Relaxed surfaces of Hf5B8Sn2 (P-3m1)

Miller indices refer to the conventional cell with roughly a = 3.2 Å, c = 21.5 Å. A slab's termination, or an adsorbate's site, needn't be the most stable one. Unless it was free, the lattice is the bulk crystal's, which may come from another functional.

A (0001) slab (8 B, 5 Hf and 2 Sn atoms), relaxed in r2SCAN:
15
Lattice="3.1664 0 0 -1.5832 2.7422 0 0 0 33.6979" pbc="T T F"
Sn 1.583 0.914 7.377
Hf 0 0 9.983
B 0 1.828 11.642
B 1.583 0.914 11.653
Hf 0 0 13.381
B 1.583 0.914 15.118
B 0 1.828 15.117
Hf 0 0 16.849
B 1.583 0.914 18.581
B 0 1.828 18.58
Hf 0 0 20.317
B 0 1.828 22.045
B 1.583 0.914 22.056
Hf 0 0 23.714
Sn 0 1.828 26.321
